Relaxed structures from a DFT study of H2O adsorbed on α-quartz SiO2(0001) with 9.7 geminal silanols per nm²

They can include metastable forms and reference structures, such as a clean host or a free molecule. Learned potentials proposed many of the starting structures, and made any amorphous part.

A slab (H30O85Si35), relaxed in r2SCAN+rVV10 with the first 56 atoms held:
150
Lattice="12.8783 0 0 -6.4392 11.153 0 0 0 26" pbc="T T F"
O 4.898 0.035 5
H 0.004 0.703 5.009
O 0.299 1.628 5
H 8.283 2.296 5.009
O 8.578 3.221 5
H 3.683 3.89 5.009
O 3.978 4.815 5
H -0.916 5.483 5.009
O -0.621 6.408 5
H 7.363 7.076 5.009
O 7.658 8.001 5
H 2.764 8.669 5.009
O 3.058 9.595 5
H -1.836 10.263 5.009
H 6.634 0.006 5.192
H 2.035 1.599 5.192
H 10.314 3.192 5.192
H 5.714 4.786 5.192
H 1.115 6.379 5.192
H -3.485 7.972 5.192
H 4.794 9.565 5.192
O 7.541 0.274 5.441
O 2.942 1.867 5.441
O -1.658 3.46 5.441
O 6.621 5.053 5.441
O 2.022 6.647 5.441
O -2.578 8.24 5.441
O 5.701 9.833 5.441
Si 4.106 0.968 6.098
Si -0.493 2.562 6.098
Si 7.786 4.155 6.098
Si 3.187 5.748 6.098
Si -1.413 7.341 6.098
Si 6.866 8.935 6.098
Si 2.267 10.528 6.098
O 9.677 0.513 6.697
O 5.077 2.107 6.697
O 0.478 3.7 6.697
O 8.757 5.293 6.697
O 4.157 6.887 6.697
O -0.442 8.48 6.697
O -5.042 10.073 6.697
O -0.869 1.538 7.291
O 7.41 3.131 7.291
O 2.81 4.724 7.291
O -1.789 6.317 7.291
O 6.49 7.911 7.291
O 1.891 9.504 7.291
O -2.709 11.097 7.291
Si 10.744 0.739 7.89
Si 6.144 2.333 7.89
Si 1.545 3.926 7.89
Si -3.054 5.519 7.89
Si 5.224 7.113 7.89
Si 0.625 8.706 7.89
Si -3.974 10.299 7.89
O 6.61 0.913 8.485
O 2.027 2.512 8.493
O 10.322 4.096 8.457
O 5.684 5.692 8.495
O 1.104 7.298 8.51
O -3.508 8.875 8.48
O 4.777 10.471 8.48
O 10.05 1.567 9.086
O 5.466 3.165 9.099
O 0.863 4.765 9.089
O 9.149 6.346 9.099
O 4.543 7.946 9.095
O -0.064 9.552 9.091
O -4.637 11.14 9.101
Si 1.759 1.481 9.709
Si 10.01 3.069 9.662
Si 5.41 4.657 9.707
Si 0.828 6.251 9.713
Si -3.775 7.843 9.695
Si 4.503 9.441 9.693
Si -0.094 11.044 9.707
O 8.543 3.316 10.28
O 4.918 0.131 10.427
O 0.297 1.69 10.368
O 3.955 4.845 10.383
O -0.632 6.458 10.375
O 7.643 8.038 10.358
O 3.054 9.644 10.373
O 7.504 0.131 10.809
O 2.892 1.725 10.841
O -1.757 3.281 10.812
O 6.541 4.897 10.838
O -2.633 8.09 10.812
O 5.65 9.681 10.805
O 1.959 6.459 10.852
Si 7.87 4.216 11.44
Si 4.19 1.062 11.537
Si -0.443 2.623 11.462
Si 3.246 5.751 11.521
Si -1.338 7.403 11.482
Si 6.94 8.984 11.466
Si 2.353 10.593 11.479
O 8.934 5.315 11.95
O 9.869 0.528 11.983
O 0.581 3.764 11.95
O 4.321 6.829 12.049
O -0.26 8.491 11.985
O -4.852 10.067 11.959
O 5.226 2.159 12.104
O 7.501 3.316 12.722
O 3.703 0.212 12.825
O -0.856 1.789 12.786
O 2.778 4.888 12.809
O -1.802 6.582 12.794
O 6.479 8.165 12.777
O 1.895 9.772 12.793
Si 10.778 0.879 13.278
Si 6.25 2.488 13.327
Si 1.45 4.093 13.275
Si -3.058 5.673 13.26
Si 5.259 7.241 13.306
Si 0.652 8.857 13.276
Si -3.974 10.429 13.272
O 6.947 1.193 14.006
H 1.578 1.876 14.034
O -2.32 4.425 13.98
O 6.048 6.039 14.038
O 1.396 7.623 14.003
O -3.23 9.19 13.998
O 5.085 10.776 13.978
H 6.529 0.319 14.146
O 1.939 2.786 14.089
H 10.155 3.556 14.169
O 0.572 5.089 14.231
H 5.715 5.131 14.234
H 0.979 6.749 14.17
H -3.632 8.313 14.167
H 4.676 9.907 14.168
O 1.489 0.142 14.264
H 8.907 1.556 14.299
O 9.859 1.764 14.3
H -0.378 4.883 14.281
H 7.931 6.375 14.256
O 8.889 6.57 14.259
H 3.383 7.965 14.296
O 4.337 8.158 14.302
H -1.24 9.56 14.252
O -0.287 9.755 14.275
H -5.897 11.054 14.251
O 5.55 3.473 14.405
H 4.92 3.117 15.093
H 2.997 2.665 15.491
O 3.76 2.67 16.103
H 3.776 1.807 16.524

A slab (H30O85Si35), relaxed in r2SCAN+rVV10 with the first 56 atoms held:
150
Lattice="12.8783 0 0 -6.4392 11.153 0 0 0 26" pbc="T T F"
O 4.898 0.035 5
H 0.004 0.703 5.009
O 0.299 1.628 5
H 8.283 2.296 5.009
O 8.578 3.221 5
H 3.683 3.89 5.009
O 3.978 4.815 5
H -0.916 5.483 5.009
O -0.621 6.408 5
H 7.363 7.076 5.009
O 7.658 8.001 5
H 2.764 8.669 5.009
O 3.058 9.595 5
H -1.836 10.263 5.009
H 6.634 0.006 5.192
H 2.035 1.599 5.192
H 10.314 3.192 5.192
H 5.714 4.786 5.192
H 1.115 6.379 5.192
H -3.485 7.972 5.192
H 4.794 9.565 5.192
O 7.541 0.274 5.441
O 2.942 1.867 5.441
O -1.658 3.46 5.441
O 6.621 5.053 5.441
O 2.022 6.647 5.441
O -2.578 8.24 5.441
O 5.701 9.833 5.441
Si 4.106 0.968 6.098
Si -0.493 2.562 6.098
Si 7.786 4.155 6.098
Si 3.187 5.748 6.098
Si -1.413 7.341 6.098
Si 6.866 8.935 6.098
Si 2.267 10.528 6.098
O 9.677 0.513 6.697
O 5.077 2.107 6.697
O 0.478 3.7 6.697
O 8.757 5.293 6.697
O 4.157 6.887 6.697
O -0.442 8.48 6.697
O -5.042 10.073 6.697
O -0.869 1.538 7.291
O 7.41 3.131 7.291
O 2.81 4.724 7.291
O -1.789 6.317 7.291
O 6.49 7.911 7.291
O 1.891 9.504 7.291
O -2.709 11.097 7.291
Si 10.744 0.739 7.89
Si 6.144 2.333 7.89
Si 1.545 3.926 7.89
Si -3.054 5.519 7.89
Si 5.224 7.113 7.89
Si 0.625 8.706 7.89
Si -3.974 10.299 7.89
O 6.611 0.912 8.483
O 2.026 2.512 8.493
O 10.325 4.096 8.455
O 5.682 5.691 8.495
O 1.104 7.298 8.512
O -3.509 8.874 8.48
O 4.777 10.471 8.48
O 10.051 1.567 9.086
O 5.467 3.164 9.1
O 0.862 4.766 9.089
O 9.149 6.345 9.099
O 4.543 7.946 9.095
O -0.065 9.552 9.09
O -4.636 11.141 9.101
Si 1.761 1.482 9.71
Si 10.012 3.07 9.661
Si 5.41 4.657 9.707
Si 0.827 6.251 9.714
Si -3.776 7.843 9.695
Si 4.503 9.441 9.693
Si -0.095 11.044 9.706
O 8.546 3.32 10.276
O 4.917 0.132 10.424
O 0.298 1.689 10.37
O 3.955 4.841 10.385
O -0.631 6.461 10.379
O 7.641 8.035 10.358
O 3.054 9.644 10.373
O 7.503 0.13 10.808
O 2.894 1.729 10.84
O -1.754 3.282 10.811
O 6.542 4.899 10.837
O -2.634 8.089 10.812
O 5.65 9.681 10.805
O 1.959 6.456 10.854
Si 7.873 4.219 11.436
Si 4.191 1.062 11.536
Si -0.443 2.62 11.464
Si 3.246 5.747 11.523
Si -1.339 7.406 11.484
Si 6.941 8.984 11.465
Si 2.352 10.594 11.479
O 8.936 5.32 11.947
O 9.865 0.53 11.981
O 0.583 3.759 11.956
O -0.264 8.497 11.989
O -4.849 10.064 11.957
O 5.229 2.158 12.104
O 4.32 6.825 12.051
O 7.506 3.318 12.718
O 3.703 0.212 12.823
O -0.861 1.79 12.787
O 2.779 4.883 12.813
O -1.803 6.585 12.797
O 6.477 8.166 12.777
O 1.896 9.771 12.792
Si 10.772 0.881 13.278
Si 6.257 2.488 13.323
Si 1.45 4.088 13.28
Si -3.059 5.675 13.26
Si 5.257 7.243 13.306
Si 0.649 8.863 13.279
Si -3.978 10.435 13.273
O 6.962 1.198 13.999
H 1.587 1.87 14.049
O -2.32 4.425 13.977
O 6.042 6.045 14.047
O 1.393 7.624 14.002
O -3.239 9.196 14.005
O 5.077 10.777 13.978
O 1.934 2.787 14.107
O 1.475 0.156 14.246
H 6.535 0.334 14.172
H 10.154 3.556 14.164
O 0.573 5.087 14.236
H 5.717 5.128 14.222
H 0.975 6.75 14.164
H -3.643 8.321 14.173
H 4.669 9.907 14.166
H -5.909 11.064 14.23
H 8.9 1.559 14.296
O 9.853 1.766 14.299
H -0.38 4.886 14.275
H 7.927 6.373 14.253
O 8.886 6.565 14.261
H 3.374 7.971 14.28
O 4.33 8.158 14.3
H -1.234 9.575 14.277
O -0.279 9.763 14.283
O 5.556 3.479 14.398
H 4.924 3.119 15.081
H 3.014 2.621 15.472
O 3.807 2.486 16.03
H 3.615 2.877 16.885

A slab (H30O85Si35), relaxed in r2SCAN+rVV10 with the first 56 atoms held:
150
Lattice="12.8783 0 0 -6.4392 11.153 0 0 0 26" pbc="T T F"
O 4.898 0.035 5
H 0.004 0.703 5.009
O 0.299 1.628 5
H 8.283 2.296 5.009
O 8.578 3.221 5
H 3.683 3.89 5.009
O 3.978 4.815 5
H -0.916 5.483 5.009
O -0.621 6.408 5
H 7.363 7.076 5.009
O 7.658 8.001 5
H 2.764 8.669 5.009
O 3.058 9.595 5
H -1.836 10.263 5.009
H 6.634 0.006 5.192
H 2.035 1.599 5.192
H 10.314 3.192 5.192
H 5.714 4.786 5.192
H 1.115 6.379 5.192
H -3.485 7.972 5.192
H 4.794 9.565 5.192
O 7.541 0.274 5.441
O 2.942 1.867 5.441
O -1.658 3.46 5.441
O 6.621 5.053 5.441
O 2.022 6.647 5.441
O -2.578 8.24 5.441
O 5.701 9.833 5.441
Si 4.106 0.968 6.098
Si -0.493 2.562 6.098
Si 7.786 4.155 6.098
Si 3.187 5.748 6.098
Si -1.413 7.341 6.098
Si 6.866 8.935 6.098
Si 2.267 10.528 6.098
O 9.677 0.513 6.697
O 5.077 2.107 6.697
O 0.478 3.7 6.697
O 8.757 5.293 6.697
O 4.157 6.887 6.697
O -0.442 8.48 6.697
O -5.042 10.073 6.697
O -0.869 1.538 7.291
O 7.41 3.131 7.291
O 2.81 4.724 7.291
O -1.789 6.317 7.291
O 6.49 7.911 7.291
O 1.891 9.504 7.291
O -2.709 11.097 7.291
Si 10.744 0.739 7.89
Si 6.144 2.333 7.89
Si 1.545 3.926 7.89
Si -3.054 5.519 7.89
Si 5.224 7.113 7.89
Si 0.625 8.706 7.89
Si -3.974 10.299 7.89
O 6.645 0.91 8.455
O 2.003 2.504 8.495
O 10.304 4.111 8.512
O 5.689 5.688 8.481
O 1.096 7.285 8.48
O -3.508 8.878 8.483
O 4.786 10.478 8.493
O 10.061 1.579 9.089
O 5.469 3.159 9.099
O 0.864 4.759 9.095
O 9.134 6.365 9.09
O 4.562 7.955 9.101
O -0.068 9.534 9.086
O -4.652 11.13 9.1
Si 1.73 1.47 9.707
Si 10.026 3.064 9.714
Si 5.422 4.657 9.695
Si 0.824 6.254 9.693
Si -3.774 7.857 9.706
Si 4.52 9.448 9.71
Si -0.107 11.037 9.66
O 4.865 0.134 10.275
O 0.275 1.654 10.384
O 8.568 3.275 10.378
O 3.961 4.849 10.358
O -0.626 6.457 10.373
O 7.676 8.098 10.424
O 3.057 9.656 10.369
O 7.444 0.096 10.811
O 2.862 1.712 10.838
O 6.564 4.903 10.812
O 1.97 6.495 10.805
O -2.616 8.095 10.808
O 5.653 9.695 10.841
O -1.721 3.269 10.854
Si 4.193 1.032 11.436
Si -0.434 2.56 11.522
Si 7.859 4.219 11.484
Si 3.261 5.797 11.466
Si -1.328 7.406 11.479
Si 6.951 9.028 11.536
Si 2.315 10.587 11.463
O 5.255 2.133 11.947
O 9.781 0.573 11.955
O 8.934 5.31 11.988
O 4.35 6.877 11.957
O -0.254 8.496 11.981
O 0.64 3.638 12.051
O -4.89 10.124 12.104
O 3.826 0.131 12.717
O -0.901 1.695 12.813
O 7.396 3.398 12.796
O 2.797 4.979 12.777
O -1.784 6.583 12.792
O 6.462 8.178 12.822
O 1.899 9.755 12.786
Si 10.649 0.901 13.28
Si 6.14 2.488 13.259
Si 1.577 4.055 13.305
Si -3.031 5.675 13.278
Si 5.221 7.247 13.274
Si 0.653 8.847 13.277
Si -3.862 10.453 13.323
O 6.879 1.238 13.977
O 2.363 2.856 14.046
O -2.287 4.436 14.001
O 5.96 6.008 14.004
O 1.397 7.59 13.978
O -3.155 9.162 13.998
H 4.344 9.834 14.046
O 4.693 10.751 14.104
H 6.475 0.368 14.163
H 2.037 1.94 14.222
O 9.772 1.898 14.237
H 10.174 3.562 14.164
H 5.556 5.133 14.173
H 0.989 6.72 14.166
H 3.289 7.875 14.23
O 4.235 8.121 14.246
H -3.583 8.299 14.171
H 8.819 1.697 14.276
H 4.248 3.185 14.253
O 5.207 3.378 14.261
H -0.305 4.783 14.28
O 0.65 4.97 14.3
H 7.965 6.387 14.277
O 8.92 6.574 14.284
H -1.218 9.525 14.295
O -0.265 9.732 14.299
O 1.877 0.29 14.399
H -5.195 11.08 15.08
H 5.773 10.577 15.465
O 6.566 10.439 16.023
H 6.372 10.824 16.881
